Relaxed point defects in KNa2Bi (Fm-3m)

Each is one defect in a periodic cell, named by the atoms that it adds and removes. Nearby atoms may have rearranged, and its site needn't be the most stable one. Unless it was free, the lattice is the bulk crystal's, which may come from another functional.

One Bi vacancy (Bi11K12Na24, charge +3), relaxed in r2SCAN:
47
Lattice="-7.8642 0 -7.8642 -7.8642 7.8642 0 7.8642 7.8642 -7.8642" pbc="T T T"
K -3.965 11.777 -15.582
Na -5.924 9.8 -13.733
Na -2.012 9.827 -13.716
Na -5.903 13.713 -13.716
K -3.931 7.861 -11.798
Bi 0.051 7.904 -11.804
K -7.866 11.792 -11.798
Bi -3.958 11.769 -11.774
K -0.156 11.774 -11.776
K -3.952 15.579 -11.795
Na -5.848 5.895 -9.881
Na -1.939 5.919 -9.863
Na -9.824 9.868 -9.875
Na -5.859 9.873 -9.881
Na -1.997 9.801 -9.809
Na -5.921 13.733 -9.81
Na -2.013 13.713 -9.828
Na 1.798 9.642 -9.663
Na -9.621 6.107 -9.611
K -3.901 3.942 -8.014
K -7.704 7.997 -8.014
Bi -7.864 3.929 -7.865
Bi -11.798 7.86 -7.865
K 0.001 7.858 -7.866
Bi 3.927 7.899 -7.905
K -3.932 11.793 -7.866
Bi 0.052 11.794 -7.918
Bi -0.05 3.927 -7.816
Bi -3.924 7.82 -7.827
K 7.709 7.721 -7.72
Na -6.108 1.757 -6.119
Na -6.098 6.105 -6.104
Na -1.799 6.073 -6.074
Na -9.615 9.604 -6.118
Na -9.811 5.909 -5.933
Na 1.998 5.92 -5.923
Na 5.854 5.855 -5.854
Na -5.848 9.875 -5.906
Na -1.939 9.857 -5.925
K 0.152 3.946 -3.957
Bi -3.904 11.815 -3.958
Bi -0.051 7.814 -3.93
Bi -7.866 7.86 -3.934
K -3.912 8.006 -3.942
Na -5.918 9.808 -1.944
Na -1.758 1.754 -1.758
Na -6.109 6.12 -1.758

One Bi vacancy (Bi11K12Na24, charge -1), relaxed in r2SCAN:
47
Lattice="-7.8642 0 -7.8642 -7.8642 7.8642 0 7.8642 7.8642 -7.8642" pbc="T T T"
K -3.934 11.82 -15.648
Na -1.982 9.781 -13.753
Na -5.923 13.784 -13.769
Na -1.981 5.892 -13.747
Na -5.895 9.816 -13.746
K -3.93 7.861 -11.799
Bi -0.016 7.854 -11.784
K -7.865 11.795 -11.798
Bi -3.922 11.799 -11.803
K -0.1 11.764 -11.788
K -3.948 15.579 -11.78
Na -5.893 9.831 -9.864
Na 1.977 9.783 -9.853
Na -5.867 5.936 -9.843
Na -1.972 5.907 -9.843
Na 1.956 5.888 -9.823
Na -9.806 9.8 -9.829
Na -1.997 9.792 -9.813
Na -1.957 13.77 -9.812
Bi -7.864 3.929 -7.864
K -3.934 3.902 -7.942
Bi 3.943 7.847 -7.871
Bi -11.798 7.86 -7.866
K -7.831 7.856 -7.892
Bi -3.94 7.876 -7.861
K -0.003 7.855 -7.864
Bi -7.863 11.785 -7.867
K -3.933 11.793 -7.867
Bi 0.003 11.799 -7.869
K 7.843 7.855 -7.85
Na -9.817 5.949 -5.911
Na -5.855 5.945 -5.868
Na -1.993 5.925 -5.871
Na 1.996 5.933 -5.919
Na -9.844 9.76 -5.91
Na -5.898 9.818 -5.913
Na -1.944 9.838 -5.919
Na -5.886 1.897 -5.838
Bi 0.014 7.86 -3.953
K -3.906 8.014 -3.957
K 0.098 3.951 -3.943
Bi -7.866 7.863 -3.932
Bi -3.938 11.789 -3.934
Na -2.017 1.924 -1.986
Na -5.871 5.95 -1.992
Na -1.984 5.96 -2.021
Na -5.912 9.781 -1.952

One interstitial Bi atom (Bi13K12Na24, charge +1, atomic moments summing to 1.3 μB), loosely relaxed in r2SCAN:
49
Lattice="-7.8642 0 -7.8642 -7.8642 7.8642 0 7.8642 7.8642 -7.8642" pbc="T T T"
K -3.898 11.781 -15.388
Na -1.933 9.642 -13.815
Na -5.841 13.734 -13.61
K -0.318 11.743 -11.862
Bi -0.007 7.821 -11.804
Bi -7.854 7.903 -11.79
K -3.931 7.862 -11.796
K -7.864 11.792 -11.795
Bi -3.958 11.767 -11.767
Na -9.894 9.848 -9.985
Na -1.926 5.934 -9.853
Na -5.871 9.881 -9.855
Na -2.097 13.718 -9.905
Na 1.982 5.913 -9.845
Na -5.932 6.083 -9.778
Na -1.982 9.794 -9.793
Na 1.949 9.887 -9.807
Na -9.458 6.266 -9.497
K -3.966 3.942 -8.204
K 0.093 15.243 -7.969
Bi -7.865 3.93 -7.863
Bi 3.936 7.815 -7.854
Bi -11.795 7.861 -7.864
Bi -3.933 7.905 -7.873
K 0 7.858 -7.862
Bi 0.024 11.713 -7.886
K -3.93 11.793 -7.863
Bi -0.021 4.008 -7.842
K -7.949 8.342 -7.76
Na -6.217 6.249 -6.255
Na -6.259 1.601 -6.24
Na -1.957 5.823 -5.929
Na 1.985 5.92 -5.933
Na -9.852 6.033 -5.864
Na -1.977 9.808 -5.887
Na 1.926 9.788 -5.88
Na -1.989 13.711 -5.87
Na -2.018 2.226 -5.787
Na -5.76 9.867 -5.82
Bi -4.907 3.907 -4.955
K -3.912 7.615 -3.959
Bi -3.901 11.819 -3.961
K -3.947 0.243 -3.907
K 0.321 3.976 -3.862
Bi -7.863 7.861 -3.931
Bi -2.95 3.95 -2.906
Na -5.832 5.635 -2.077
Na -5.872 9.691 -1.999
Na -1.64 1.607 -1.607

One interstitial Bi atom (Bi13K12Na24, charge +3), relaxed in r2SCAN:
49
Lattice="-7.8642 0 -7.8642 -7.8642 7.8642 0 7.8642 7.8642 -7.8642" pbc="T T T"
K -4.053 11.65 -15.585
Na -5.879 9.729 -13.654
Na -1.982 9.68 -13.712
Na -9.811 13.699 -13.729
Na -5.922 13.669 -13.736
K -0.041 11.62 -11.787
Bi -3.914 11.68 -11.755
K -7.789 11.821 -11.754
K -4.025 15.586 -11.773
K -3.843 7.811 -11.71
Bi 0.008 7.792 -11.732
Bi -3.715 4.046 -11.524
Na -5.962 9.761 -9.881
Na -1.833 9.821 -9.857
Na -1.914 13.664 -9.85
Na -5.827 5.814 -9.844
Na 1.932 9.73 -9.798
Na -13.637 9.794 -9.753
Na -9.709 9.843 -9.806
Na -5.886 13.726 -9.778
Na -1.805 5.881 -9.727
K -8.384 7.254 -8.368
K -3.827 11.835 -8.047
Bi -7.89 3.83 -7.876
K -3.791 3.827 -7.858
Bi -11.864 7.719 -7.872
Bi 3.995 7.809 -7.882
K 0.113 7.832 -7.764
Bi -0.004 11.7 -7.849
K 0.025 15.581 -7.823
Bi -4.061 7.783 -7.67
Bi -7.754 11.733 -7.738
Na -6.919 8.92 -6.774
Na -9.932 9.677 -5.961
Na -5.919 1.819 -5.91
Bi -5.943 5.757 -5.93
Na -9.934 5.756 -5.829
Na -1.915 5.831 -5.831
Na 2.086 5.924 -5.832
Na -1.807 9.868 -5.794
Na -5.239 10.438 -5.604
Bi -3.947 3.77 -4.002
Bi -7.822 7.741 -4.039
Bi 0.003 7.744 -3.951
K 0.011 3.86 -3.935
K -3.864 7.873 -3.847
Na -2.289 5.594 -2.135
Na -5.923 5.744 -1.956
Na -2.054 1.827 -1.872

One interstitial Bi atom (Bi13K12Na24, charge +2, atomic moments summing to 0.7 μB), loosely relaxed in r2SCAN:
49
Lattice="-7.8642 0 -7.8642 -7.8642 7.8642 0 7.8642 7.8642 -7.8642" pbc="T T T"
K -0.11 7.886 -15.589
K -4.105 11.788 -15.527
Na -2.016 5.898 -13.727
Na -5.919 13.829 -13.722
Na -2.02 9.827 -13.619
K -7.775 11.881 -11.872
K -3.976 7.82 -11.777
Bi -0.001 7.881 -11.77
Bi -3.943 11.785 -11.742
K 3.851 7.841 -11.623
Na -9.613 9.693 -10.25
Na -1.818 9.941 -9.967
Na -1.905 5.891 -9.886
Na -5.895 9.841 -9.886
Na -5.778 5.686 -9.817
Na 1.96 5.883 -9.753
Na 1.867 9.845 -9.763
Na -2.03 13.748 -9.703
K -3.376 3.356 -8.353
K -7.961 7.781 -8.25
Bi -7.985 3.946 -7.89
Bi -11.782 7.749 -7.873
Bi -7.797 11.702 -7.928
K -3.833 11.824 -7.924
Bi -4.031 7.741 -7.791
K 0 7.839 -7.846
Bi 3.853 7.86 -7.758
Bi -0.032 11.782 -7.829
Bi -5.339 5.017 -6.38
Na -1.917 5.704 -6.005
Na -5.781 10.298 -5.971
Na -5.806 1.85 -5.911
Na 1.972 5.887 -5.918
Na -1.919 9.804 -5.895
Na -9.937 5.96 -5.804
Na -9.777 9.684 -5.821
Na 1.921 9.738 -5.847
Na -6.513 7.515 -5.645
K -7.807 4.124 -3.962
K -3.806 7.675 -3.959
Bi 0.019 7.697 -4.016
Bi -3.873 11.734 -3.967
Bi -3.858 3.883 -3.791
K -0.054 3.88 -3.838
Bi -8.211 8.032 -3.48
Na -5.884 9.697 -2.004
Na -2.062 5.79 -1.92
Na -6.002 5.951 -1.838
Na -2.189 1.946 -1.695

One interstitial K atom (Bi12K13Na24, charge +1), relaxed in r2SCAN:
49
Lattice="-7.8642 0 -7.8642 -7.8642 7.8642 0 7.8642 7.8642 -7.8642" pbc="T T T"
K -3.939 11.837 -15.552
Na -5.91 9.853 -13.729
Na -1.966 9.852 -13.718
Na -5.948 13.718 -13.674
Bi -7.921 7.925 -11.789
K -3.926 7.909 -11.829
Bi 0.006 7.88 -11.761
K -7.964 11.726 -11.798
Bi -3.961 11.779 -11.783
K 3.929 7.913 -11.71
Na -6.102 5.919 -10.226
Na -1.696 6.13 -9.899
Na -5.907 9.884 -9.855
Na -2.035 13.613 -9.948
Na -5.918 1.936 -9.787
Na 1.956 5.897 -9.828
Na -1.959 9.893 -9.842
Na -9.81 9.757 -9.689
Na 2.013 9.875 -9.693
Na -9.768 5.924 -9.645
K -3.893 4.574 -8.715
K -7.562 7.676 -7.959
K -0.291 15.48 -8.04
Bi -3.91 7.945 -7.896
K -3.963 11.812 -7.87
Bi -7.659 3.915 -7.792
Bi -0.141 3.928 -7.827
Bi 3.905 7.851 -7.836
K 0.01 7.956 -7.791
Bi -0.039 11.788 -7.821
Bi -11.754 7.774 -7.738
K -4.038 3.024 -6.376
Na -6.442 1.429 -6.173
Na -9.331 9.371 -6.046
Na 1.913 5.886 -5.938
Na -5.837 9.809 -5.872
Na -2.027 9.853 -5.926
Na -2.009 13.726 -5.872
Na -9.751 5.843 -5.774
Na -1.984 5.992 -5.823
Na -5.783 5.997 -5.731
Bi -3.984 11.786 -4.109
K -0.148 3.832 -3.966
K -7.638 3.889 -3.884
Bi -7.797 7.806 -3.854
K -3.881 7.893 -3.762
Bi -3.867 4.148 -3.416
Na -1.988 2.029 -1.834
Na -5.887 5.917 -1.777

Bi in place of one K atom (Bi13K11Na24, charge +2), relaxed in r2SCAN:
48
Lattice="-7.8642 0 -7.8642 -7.8642 7.8642 0 7.8642 7.8642 -7.8642" pbc="T T T"
K -4.008 11.823 -15.625
Na -6.198 14.023 -14.055
Na -9.628 13.846 -13.859
Na -5.887 9.869 -13.658
Na -1.965 9.828 -13.562
Bi -7.802 7.818 -11.802
K -3.895 7.797 -11.771
Bi -11.774 11.778 -11.789
K -7.818 11.823 -11.829
Bi -3.903 11.779 -11.753
K -3.997 15.599 -11.818
Bi -0.003 7.832 -11.697
K 0.083 11.752 -11.741
Na -5.81 5.892 -9.885
Na -9.781 9.863 -9.877
Na 1.964 9.868 -9.88
Na -5.902 13.641 -9.852
Na -1.962 5.823 -9.818
Na -13.599 9.765 -9.765
Na -5.857 9.83 -9.829
Na -1.98 9.814 -9.822
Na -1.918 13.61 -9.791
K -7.873 7.901 -7.968
Bi -7.98 3.711 -7.932
Bi -11.652 7.818 -7.865
Bi 4.162 7.963 -7.911
Bi 0.021 11.668 -7.869
K -3.889 3.912 -7.843
Bi -4.004 7.804 -7.805
K -0.08 7.843 -7.829
Bi -7.818 11.79 -7.835
K -3.875 11.757 -7.808
Na -5.996 1.751 -6.005
Na -2.019 2.021 -5.9
Na -5.795 5.876 -5.879
Na -1.936 5.857 -5.862
Na -5.84 9.88 -5.913
Na -9.953 5.81 -5.827
Na 1.954 5.813 -5.834
Na -1.954 9.816 -5.832
Bi -4.051 3.975 -4.017
K 0.087 3.897 -3.903
K -3.911 7.85 -3.928
Bi -7.95 7.968 -3.688
Na -2.294 2.211 -2.234
Na -2.057 5.864 -2.076
Na -6.022 6.03 -1.752
Bi -0.502 0.502 -0.403

Bi in place of one K atom (Bi13K11Na24, charge -2), relaxed in r2SCAN:
48
Lattice="-7.8642 0 -7.8642 -7.8642 7.8642 0 7.8642 7.8642 -7.8642" pbc="T T T"
Bi -1.23 7.832 -14.571
Na -1.887 10.589 -13.844
Na -6.089 13.897 -13.808
K -3.578 7.835 -12.126
K -7.677 11.65 -11.797
Bi -3.883 11.817 -11.834
Bi 0.292 7.772 -11.534
Na -5.749 9.633 -10.013
Na -1.8 9.815 -9.963
Na -1.899 5.812 -9.862
Na -5.798 5.964 -9.945
Na -9.852 9.774 -9.915
Na 1.997 9.845 -9.903
Na -5.819 13.631 -9.913
Na -6.025 1.988 -9.731
Na -1.925 13.893 -9.615
Bi 3.64 7.812 -8.186
Bi -7.78 4.278 -7.962
Bi -3.858 7.839 -7.968
K -3.945 11.639 -8.042
K 0.019 7.789 -7.896
Bi -11.74 7.914 -7.895
K -7.833 7.948 -7.924
Bi 0.04 11.516 -7.87
Bi -7.812 11.699 -7.928
K -3.964 3.855 -7.837
Na -6.406 1.687 -6.27
Na -5.82 5.962 -6.05
Na 2.097 9.79 -6.054
Na 2 5.819 -5.969
Na -1.94 1.997 -5.936
Na -1.972 5.881 -5.917
Na -9.839 6.018 -5.925
Na -1.988 9.605 -5.878
Na -5.852 9.783 -5.895
Na -1.937 13.021 -5.916
Bi -3.833 3.956 -4.071
K -3.89 0.172 -3.983
Bi 0.08 7.826 -4.017
Bi -7.852 7.929 -4.014
K -0.058 3.882 -3.932
Bi -3.954 11.673 -3.925
K -7.476 4.244 -3.751
K -4.196 7.621 -3.698
Na -1.851 5.947 -2.054
Na -1.593 1.69 -1.479
Na -6.851 6.784 -1.015
K -4.121 4.182 -0.377

Bi in place of one K atom (Bi13K11Na24, charge -4), loosely relaxed in r2SCAN:
48
Lattice="-7.8642 0 -7.8642 -7.8642 7.8642 0 7.8642 7.8642 -7.8642" pbc="T T T"
Na -1.709 9.622 -14.023
Na -9.544 13.989 -14.01
Na -6.139 14.003 -14
K -3.79 7.86 -11.919
K -7.837 11.85 -11.882
Bi -3.898 11.788 -11.821
Bi -0.031 7.812 -11.441
Na -5.882 5.941 -9.86
Na -5.804 9.884 -9.892
Na -1.969 5.865 -9.795
Na 1.92 5.911 -9.768
Na -9.783 5.983 -9.791
Na -1.941 9.767 -9.761
Na -9.802 9.857 -9.836
Na 1.863 9.718 -9.692
Na -1.715 14.028 -9.644
Bi -7.811 4.26 -7.952
K -7.757 7.979 -7.969
K -4.07 3.818 -7.86
Bi -11.512 7.934 -7.898
Bi -3.93 7.861 -7.867
Bi -7.862 11.795 -7.867
K 3.931 11.792 -7.863
K -3.793 11.908 -7.87
K -0.104 7.744 -7.766
Bi 3.65 7.794 -7.832
Bi -0.051 11.454 -7.782
Na -6.146 1.689 -6.099
Na -9.723 6.008 -6.04
Na -5.921 5.959 -5.968
Na -9.774 9.814 -5.965
Na 1.939 5.87 -5.897
Na 1.917 9.74 -5.939
Na -1.977 9.783 -5.877
Na -5.891 9.861 -5.937
Na -2.057 5.841 -5.838
Bi -7.829 7.916 -4.297
K -7.863 3.927 -3.937
Bi -3.962 3.938 -3.91
K -11.793 7.865 -3.937
Bi 0.001 7.861 -3.933
Bi -3.931 11.794 -3.934
K -0.025 3.876 -3.849
K -4.069 7.866 -3.813
Na -1.724 1.716 -1.738
Na 1.682 1.726 -1.73
Na -6.156 6.097 -1.709
Bi -7.862 7.865 -0.005

Bi in place of one K atom (Bi13K11Na24, charge +1, atomic moments summing to 0.6 μB), relaxed in r2SCAN:
48
Lattice="-7.8642 0 -7.8642 -7.8642 7.8642 0 7.8642 7.8642 -7.8642" pbc="T T T"
Na -1.792 9.695 -13.917
Na -6.035 13.931 -13.919
Na -5.901 9.834 -13.729
Na -1.901 5.938 -13.632
Bi -4.012 11.705 -11.91
Bi -3.922 3.96 -11.757
Bi -7.818 7.924 -11.815
K -3.919 7.914 -11.774
K -7.826 11.798 -11.752
Bi -0.018 7.846 -11.67
Na -2.194 13.452 -10.232
Na -1.996 9.841 -9.891
Na 2.022 9.88 -9.858
Na -5.88 13.738 -9.898
Na -2.032 5.835 -9.765
Na -9.792 5.936 -9.82
Na -5.851 5.965 -9.784
Na -9.811 9.917 -9.76
Na -5.874 9.853 -9.777
Na -6.095 1.797 -9.583
Bi -0.623 15.171 -8.445
K -0.085 7.797 -7.862
Bi 4.004 7.887 -7.933
Bi 0.023 11.839 -7.924
K -4.064 3.862 -7.76
Bi 0.043 3.949 -7.802
K -11.77 3.976 -7.795
Bi -7.847 4.086 -7.809
Bi -11.674 7.884 -7.838
K -7.862 7.894 -7.841
Bi -3.924 7.917 -7.789
K -3.881 11.866 -7.807
Na -6.361 1.486 -6.346
Na -1.988 2.109 -5.867
Na -9.879 5.849 -5.89
Na -5.781 5.932 -5.852
Na -5.811 9.938 -5.884
Na -1.982 5.889 -5.827
Na 1.975 5.9 -5.821
Na -1.974 9.851 -5.841
K -3.972 0.171 -4.007
K -7.648 3.849 -4.048
Bi -3.883 3.995 -3.86
K 0.093 3.997 -3.852
Bi -7.922 7.838 -3.771
K -3.874 7.973 -3.838
Na -1.915 2.161 -1.89
Na -5.773 5.951 -1.889

Bi in place of one K atom (Bi13K11Na24, charge -1, atomic moments summing to 0.6 μB), loosely relaxed in r2SCAN:
48
Lattice="-7.8642 0 -7.8642 -7.8642 7.8642 0 7.8642 7.8642 -7.8642" pbc="T T T"
Bi -1.138 7.581 -14.622
Na -1.894 10.426 -13.846
Na -5.949 13.884 -13.797
K -3.625 7.801 -12.117
K -7.67 11.677 -11.765
Bi -3.886 11.832 -11.843
Bi 0.234 7.848 -11.589
Na -5.757 9.632 -9.991
Na -5.808 5.951 -9.925
Na -9.849 9.775 -9.909
Na -1.878 9.87 -9.946
Na 2.039 9.894 -9.933
Na -5.826 13.711 -9.907
Na -1.954 5.812 -9.83
Na -6.017 1.993 -9.733
Na -1.937 13.886 -9.75
Bi 3.695 7.878 -8.12
Bi -3.861 7.854 -7.961
Bi -7.799 11.744 -7.953
K -3.98 11.69 -8.044
Bi -7.812 4.213 -7.926
K -0.009 7.841 -7.885
Bi -11.722 7.909 -7.889
K -7.838 7.933 -7.919
Bi 0.016 11.642 -7.86
K -3.953 3.856 -7.825
Na -6.326 1.693 -6.29
Na -5.814 5.957 -6.049
Na 2.075 9.841 -6.012
Na 1.927 5.829 -5.939
Na -1.969 5.889 -5.907
Na -9.819 5.979 -5.916
Na -5.848 9.779 -5.902
Na -9.784 9.872 -5.946
Na -2.04 9.585 -5.837
Na -2.061 12.916 -5.789
Bi -3.835 3.952 -4.063
K -3.858 0.213 -4.006
Bi 0.081 7.847 -4.018
Bi -7.854 7.923 -4.016
K -0.062 3.869 -3.93
Bi -4.012 11.653 -3.873
K -7.485 4.225 -3.809
K -4.188 7.621 -3.702
Na -1.843 5.949 -2.057
Na -1.587 1.7 -1.548
Na -6.729 6.755 -1.135
K -4.063 4.184 -0.378

Bi in place of one K atom (Bi13K11Na24, charge -3, atomic moments summing to 0.7 μB), relaxed in r2SCAN:
48
Lattice="-7.8642 0 -7.8642 -7.8642 7.8642 0 7.8642 7.8642 -7.8642" pbc="T T T"
Na -1.729 9.653 -14.016
Na -6.06 13.944 -13.992
K -3.816 7.862 -11.911
K -7.846 11.832 -11.883
Bi -3.897 11.79 -11.825
Bi -0.012 7.809 -11.594
Na -5.885 5.944 -9.856
Na -5.815 9.877 -9.89
Na -1.98 5.859 -9.801
Na 1.941 5.905 -9.812
Na -9.801 5.969 -9.783
Na -9.816 9.841 -9.818
Na -1.945 9.791 -9.811
Na 1.888 9.728 -9.74
Na -6.107 1.76 -9.588
Na -1.762 13.955 -9.63
K -4.032 3.859 -7.856
Bi -7.826 4.24 -7.924
Bi 3.675 7.813 -7.883
Bi -3.931 7.863 -7.865
K -7.771 7.964 -7.934
Bi -7.862 11.796 -7.867
K 3.932 11.791 -7.861
K -3.833 11.866 -7.871
K -0.091 7.76 -7.799
Bi -11.536 7.914 -7.845
Bi -0.035 11.479 -7.805
Na -1.738 13.969 -6.167
Na -6.111 1.756 -6.116
Na -9.749 5.992 -5.996
Na -5.917 5.933 -5.92
Na 1.951 5.886 -5.911
Na 1.933 9.75 -5.946
Na -9.796 9.825 -5.927
Na -1.979 9.779 -5.871
Na -5.885 9.868 -5.926
Na -2.046 5.85 -5.839
Bi -7.853 7.917 -4.141
K -7.864 3.927 -3.937
Bi -3.966 3.937 -3.904
K -11.793 7.866 -3.937
Bi 0 7.862 -3.931
Bi -3.931 11.795 -3.933
K -0.018 3.894 -3.847
K -4.044 7.864 -3.822
Na -1.8 1.784 -1.737
Na -6.122 6.055 -1.724
Bi -7.858 7.858 -0.019

Bi in place of one Na atom (Bi13K12Na23, charge +2), relaxed in r2SCAN:
48
Lattice="-7.8642 0 -7.8642 -7.8642 7.8642 0 7.8642 7.8642 -7.8642" pbc="T T T"
Na -2.025 9.829 -13.761
Na -5.898 13.716 -13.751
Bi 0.087 7.958 -11.878
Bi -3.912 3.947 -11.783
K -3.957 7.864 -11.796
K -7.856 11.785 -11.806
Bi -3.952 11.783 -11.791
K -0.106 11.847 -11.709
K -3.872 15.646 -11.712
Na -5.873 5.903 -9.853
Na -9.798 9.877 -9.856
Na -2.034 5.831 -9.763
Na -5.902 9.832 -9.837
Na 1.962 9.819 -9.776
Na -2.015 9.882 -9.783
Na -5.841 13.715 -9.774
Na -2.027 13.716 -9.757
Bi -7.952 3.904 -7.882
Bi -0.012 3.948 -7.874
K -3.88 3.952 -7.903
Bi -3.914 7.846 -7.881
K -7.808 7.897 -7.855
K -0.003 7.866 -7.853
Bi -0.001 11.793 -7.859
K -0.08 15.661 -7.903
Bi -11.842 7.903 -7.758
Bi 3.912 7.86 -7.842
K -3.969 11.761 -7.824
K 3.872 11.751 -7.815
Na -2.008 13.719 -5.951
Bi -5.907 1.998 -5.882
Na -5.907 5.885 -5.909
Na -1.932 5.908 -5.94
Na 1.962 5.908 -5.897
Na -9.78 9.808 -5.886
Na -5.892 9.831 -5.905
Na -1.96 9.826 -5.894
Na 1.935 9.801 -5.875
Na -9.844 5.882 -5.83
K 0.054 3.908 -3.976
K -3.955 7.899 -3.984
Bi -3.94 3.815 -3.93
Bi -7.844 7.848 -3.936
Bi -0.055 7.82 -3.888
Na -1.975 1.883 -1.953
Na 1.955 1.967 -1.975
Na -5.987 5.885 -1.953
Na -1.926 5.941 -2.013

Bi in place of one Na atom (Bi13K12Na23, charge -2), loosely relaxed in r2SCAN:
48
Lattice="-7.8642 0 -7.8642 -7.8642 7.8642 0 7.8642 7.8642 -7.8642" pbc="T T T"
K -4.118 11.878 -15.636
Na -1.746 9.82 -13.946
Na -5.852 9.764 -13.695
Na -9.798 13.691 -13.68
Na -5.885 13.662 -13.564
Bi -7.754 7.865 -11.82
Bi -11.697 11.711 -11.795
K -3.912 7.795 -11.725
Bi -3.951 11.699 -11.697
Bi -0.154 7.657 -11.587
K -7.827 11.739 -11.628
Na -2.152 14 -10.052
Na -9.802 9.628 -9.929
Na -5.714 13.879 -9.91
Na -5.821 9.753 -9.756
Na -1.904 9.789 -9.805
Na -1.992 5.831 -9.727
Na 2.063 9.763 -9.697
Na -5.837 5.62 -9.389
Bi -11.65 7.73 -7.926
K -3.841 11.805 -7.881
K 0.101 15.352 -7.928
Bi -8.772 4.763 -7.774
Bi -3.883 7.81 -7.83
K 0.058 7.759 -7.829
Bi 3.974 7.822 -7.754
Bi 0.031 11.702 -7.845
Bi -7.72 11.756 -7.797
K -3.438 3.664 -7.706
K -7.869 8.013 -7.719
Bi -6.568 2.717 -7.488
Na -5.907 5.539 -6.053
Na -1.857 9.816 -5.897
Na -1.726 5.751 -5.783
Na 2.005 5.788 -5.784
Na -5.873 9.897 -5.837
Na -1.755 1.94 -5.498
Na -10.138 6.208 -5.5
K -5.064 1.084 -4.961
K -3.962 7.698 -4.253
K -7.829 3.812 -4.15
Bi -7.73 7.812 -3.874
Bi -3.74 4.025 -3.82
K 0.144 3.863 -3.346
Na -2.062 6.151 -2.192
Na -5.816 5.797 -2.085
Na -5.524 9.481 -2.138
Na -2.008 1.974 -1.798

Bi in place of one Na atom (Bi13K12Na23, charge +1, atomic moments summing to 0.6 μB), relaxed in r2SCAN:
48
Lattice="-7.8642 0 -7.8642 -7.8642 7.8642 0 7.8642 7.8642 -7.8642" pbc="T T T"
K -3.955 11.783 -15.7
Na -2.01 9.826 -13.755
Na -5.906 13.79 -13.786
Bi -7.85 7.843 -11.785
K -3.967 7.872 -11.801
Bi -0.018 7.914 -11.807
Bi -11.777 11.787 -11.773
K -7.847 11.783 -11.809
Bi -3.956 11.805 -11.795
K -0.114 11.887 -11.652
Na -5.848 5.889 -9.854
Na -2.017 5.845 -9.773
Na -13.751 9.786 -9.767
Na -9.791 9.81 -9.849
Na -5.898 9.83 -9.831
Na -2.023 9.84 -9.782
Na 1.96 9.855 -9.825
Na -5.859 13.745 -9.801
Na -2.059 13.768 -9.82
Bi -7.96 3.9 -7.888
K -3.877 3.889 -7.851
Bi 0.005 3.944 -7.877
Bi -11.705 7.816 -7.862
Bi -3.922 7.828 -7.859
Bi 3.911 7.86 -7.862
Bi -0.016 11.798 -7.852
K -0.094 15.619 -7.94
K -7.803 7.86 -7.839
K 0.005 7.872 -7.838
K -3.955 11.775 -7.835
Bi -6.22 2.049 -5.914
Na -5.9 5.795 -5.859
Na -9.842 5.907 -5.865
Na -1.938 5.891 -5.885
Na 1.965 5.9 -5.895
Na -9.791 9.806 -5.891
Na -5.883 9.81 -5.898
Na -1.955 9.819 -5.886
Na 1.954 9.826 -5.894
Na -2.019 13.727 -5.909
K -3.95 0.033 -3.957
K 0.058 3.893 -3.952
K -3.945 7.863 -3.952
Bi -3.836 3.893 -3.857
Bi -7.84 7.84 -3.925
Na -1.978 1.92 -1.969
Na -5.884 5.886 -1.95
Na -1.919 5.947 -2.016

Bi in place of one Na atom (Bi13K12Na23, charge -1, atomic moments summing to 0.7 μB), loosely relaxed in r2SCAN:
48
Lattice="-7.8642 0 -7.8642 -7.8642 7.8642 0 7.8642 7.8642 -7.8642" pbc="T T T"
Na -1.827 9.805 -13.852
Na -5.87 9.773 -13.743
Na -9.819 13.655 -13.664
Na -5.878 13.586 -13.638
K -3.907 7.804 -11.766
Bi -7.747 7.868 -11.798
Bi -11.71 11.722 -11.776
Bi -3.931 11.664 -11.73
Bi -0.156 7.664 -11.618
K -7.803 11.764 -11.613
Na -5.634 13.915 -9.983
Na -9.779 9.7 -9.911
Na -2.018 13.719 -9.933
Na -2.002 5.85 -9.764
Na -5.791 9.765 -9.791
Na -1.904 9.778 -9.797
Na 1.983 9.744 -9.67
Na -5.853 5.796 -9.527
Bi -11.641 7.735 -7.921
Bi 0.039 11.719 -7.862
K 3.88 11.807 -7.853
K 0.041 15.387 -7.859
K -3.499 3.772 -7.754
K 0.058 7.698 -7.841
Bi -3.884 7.814 -7.812
Bi 3.971 7.796 -7.763
Bi -7.743 11.763 -7.806
K -3.92 11.774 -7.846
K -7.834 8.121 -7.742
Bi -8.644 4.909 -7.61
Bi -6.64 2.743 -7.533
Na -5.827 5.744 -5.972
Na -1.832 9.823 -5.896
Na -5.883 9.915 -5.782
Na -1.689 5.747 -5.75
Na 1.97 5.756 -5.746
Na -1.76 1.983 -5.605
Na -10.232 6.249 -5.372
K -5.093 1.074 -4.981
K -3.853 7.746 -4.214
K -7.777 3.795 -4.123
Bi -3.739 4.022 -3.808
Bi -7.741 7.815 -3.85
K 0.072 3.784 -3.241
Na -2.284 1.52 -2.152
Na -2.017 6.176 -2.165
Na -5.46 9.493 -2.163
Na -5.801 5.825 -2.027
